Relaxed structures: Zn0.5Cd0.5Se/Zn0.1875Mg0.8125S0.1875Se0.8125 on Zn0.625Cd0.375Se(001)

Each layer is strained to the substrate's lattice, and an alloy is one quasirandom cell.

Bulk Zn0.1875Mg0.8125S0.1875Se0.8125, strained in its (001) plane (13 Mg, 3 S, 13 Se and 3 Zn atoms), relaxed in r2SCAN+rVV10:
32
Lattice="8.235 0 0 0 8.235 0 0 0 11.6528" pbc="T T T"
Mg 4.12 -0.001 0.749
Zn 8.209 0.045 0.681
Mg 8.233 4.06 0.691
Mg 4.122 4.118 0.757
Se 1.968 0.024 2.137
Se 2.029 4.078 2.208
Se 6.209 4.159 2.247
Se 6.249 8.213 2.183
Mg 2.004 6.181 3.63
Zn 6.208 6.207 3.617
Mg 1.958 2.032 3.73
Mg 6.267 2.049 3.704
Se 4.173 6.169 5.027
Se 4.124 2.08 5.082
Se 8.159 6.217 5.125
S 8.218 2.014 5.185
Mg 4.12 0.002 6.522
Zn 8.205 0.041 6.489
Mg 4.205 4.124 6.602
Mg 8.177 4.062 6.568
Se 1.977 0.037 7.928
Se 6.238 0.007 7.959
Se 2.05 4.121 8.013
S 6.212 4.079 8.035
Mg 6.231 6.121 9.398
Mg 1.974 2.05 9.523
Mg 6.261 2.072 9.472
Mg 2.056 6.228 9.452
Se 4.135 2.059 10.901
Se 4.153 6.177 10.893
S 8.215 2.001 10.975
Se 0.006 6.228 10.963

A superlattice of the two layers (12 Cd, 19 Mg, 4 S, 44 Se and 17 Zn atoms), relaxed in r2SCAN:
96
Lattice="8.235 0 0 0 8.235 0 0 0 35.3201" pbc="T T T"
Zn 0.01 0.068 0.753
Cd 0.012 4.066 0.765
Cd 4.097 4.131 0.787
Cd 4.099 8.231 0.838
Se 6.308 0.11 2.251
Se 1.919 8.232 2.322
Se 6.179 4.024 2.376
Se 2.048 4.126 2.444
Zn 2.024 2.026 3.748
Zn 6.212 2.027 3.764
Zn 2.01 6.214 3.755
Cd 6.232 6.226 3.807
Se 4.111 1.941 5.061
Se 0.007 2.061 5.184
Se 3.991 6.29 5.186
Se 0.137 6.177 5.328
Zn 0.036 0.043 6.614
Zn 4.078 0.039 6.606
Zn 0.034 4.077 6.62
Cd 4.063 4.074 6.616
Se 6.174 0.008 7.901
Se 2.058 0.125 8.032
Se 6.285 4.125 8.03
Se 1.93 4.01 8.167
Zn 2.025 2.024 9.588
Cd 6.229 2.021 9.606
Cd 2.017 6.231 9.591
Cd 6.229 6.232 9.603
Se 4.004 2.063 11.011
Se 0.131 1.924 11.152
Se 4.119 6.166 11.159
Se 0.009 6.3 11.3
Zn 0.048 0.041 12.739
Cd 4.06 0.048 12.705
Cd 0.045 4.064 12.688
Cd 4.051 4.062 12.729
Se 6.273 0.142 14.136
Se 1.959 0.014 14.299
Se 6.181 3.995 14.261
Se 2.032 4.108 14.417
Cd 6.195 6.227 15.648
Zn 2.027 2.026 15.744
Zn 6.208 2.027 15.699
Zn 2.028 6.211 15.706
Se 4.135 2.037 17.051
Se 8.217 1.999 17.142
Se 4.017 6.187 17.13
Se 0.09 6.248 17.198
Zn 0.021 0.014 18.612
Mg 4.109 0.015 18.601
Mg 0.005 4.119 18.597
Mg 4.113 4.094 18.585
Se 6.24 8.195 20.039
Se 2.007 0.037 20.054
Se 2.051 4.082 20.088
Se 6.185 4.155 20.1
Mg 2.047 6.184 21.513
Zn 6.202 6.199 21.487
Mg 6.259 2.035 21.553
Mg 1.973 2.051 21.616
Se 4.189 6.163 22.925
S 8.21 2.01 23.033
Se 4.137 2.075 22.961
Se 8.171 6.21 22.973
Zn 8.207 0.036 24.339
Mg 4.132 0.001 24.404
Mg 8.156 4.057 24.408
Mg 4.194 4.114 24.479
Se 1.978 0.014 25.79
Se 6.247 0.02 25.825
Se 2.027 4.091 25.858
S 6.206 4.088 25.885
Mg 6.206 6.128 27.241
Mg 6.256 2.095 27.323
Mg 2.025 6.19 27.295
Mg 1.971 2.03 27.377
Se 4.133 6.159 28.733
S 8.208 2.004 28.819
Se 4.136 2.073 28.752
Se 8.214 6.208 28.802
Zn 8.204 0.036 30.16
Mg 8.217 4.054 30.196
Mg 4.146 8.229 30.218
Mg 4.136 4.121 30.282
Se 1.98 0.018 31.579
Se 2.021 4.095 31.703
Se 6.255 8.207 31.675
Se 6.218 4.145 31.78
Mg 1.999 6.213 33.103
Zn 6.225 6.21 33.13
Mg 1.957 2.014 33.164
Mg 6.279 2.022 33.226
Se 4.096 2.044 34.52
Se 4.162 6.2 34.477
Se 8.181 6.288 34.638
S 0.027 1.944 34.66
